Relaxed surfaces of CdS (P63mc)

Miller indices refer to the conventional cell with roughly a = 4.1 Å, c = 6.7 Å. A slab's termination, or an adsorbate's site, needn't be the most stable one. Unless it was free, the lattice is the bulk crystal's, which may come from another functional.

A (10-10) slab (12 Cd and 12 S atoms), relaxed in r2SCAN+rVV10 with the first 8 atoms held:
24
Lattice="4.1448 0 0 0 6.7333 0 0 0 33.5241" pbc="T T F"
Cd 2.072 0 14.369
S 2.072 2.538 14.369
Cd 0 3.367 15.566
S 0 5.905 15.566
Cd 0 0 17.959
S 0 2.538 17.959
Cd 2.072 3.367 19.155
S 2.072 5.905 19.155
S 2.072 2.703 7.003
Cd 2.072 0.415 7.756
Cd 0 3.348 8.259
S 0 5.927 8.417
S 0 2.544 10.725
Cd 0 0.008 10.843
Cd 2.072 3.329 11.953
S 2.072 5.879 11.993
S 2.072 2.512 21.531
Cd 2.072 6.695 21.571
Cd 0 3.374 22.681
S 0 5.911 22.799
S 0 2.56 25.107
Cd 0 6.715 25.265
Cd 2.072 3.781 25.768
S 2.072 6.07 26.521

A (11-20) slab (20 Cd and 20 S atoms), relaxed in r2SCAN+rVV10 with the first 8 atoms held:
40
Lattice="6.7333 0 0 0 7.179 0 0 0 33.0317" pbc="T T F"
Cd 3.367 2.393 15.48
S 5.905 2.393 15.48
Cd 0 4.786 15.48
S 2.538 4.786 15.48
Cd 0 1.197 17.552
S 2.538 1.197 17.552
Cd 3.367 5.983 17.552
S 5.905 5.983 17.552
S 5.983 2.26 7.035
S 2.616 4.919 7.035
Cd 3.672 2.79 7.64
Cd 0.305 4.389 7.64
Cd 6.726 1.171 9.173
Cd 3.359 6.008 9.173
S 2.551 1.235 9.266
S 5.918 5.944 9.266
S 5.915 2.374 11.295
S 2.548 4.805 11.295
Cd 3.37 2.401 11.374
Cd 0.003 4.778 11.374
S 2.529 1.191 13.419
Cd 6.721 1.207 13.39
Cd 3.354 5.972 13.39
S 5.896 5.988 13.419
Cd 3.354 2.383 19.642
S 5.896 2.398 19.612
S 2.529 4.781 19.612
Cd 6.721 4.796 19.642
Cd 0.003 1.189 21.658
S 2.548 1.216 21.737
Cd 3.37 5.99 21.658
S 5.915 5.964 21.737
S 5.918 2.355 23.765
S 2.551 4.824 23.765
Cd 3.359 2.418 23.859
Cd 6.726 4.761 23.859
Cd 0.305 0.8 25.392
Cd 3.672 6.379 25.392
S 2.616 1.33 25.996
S 5.983 5.849 25.996
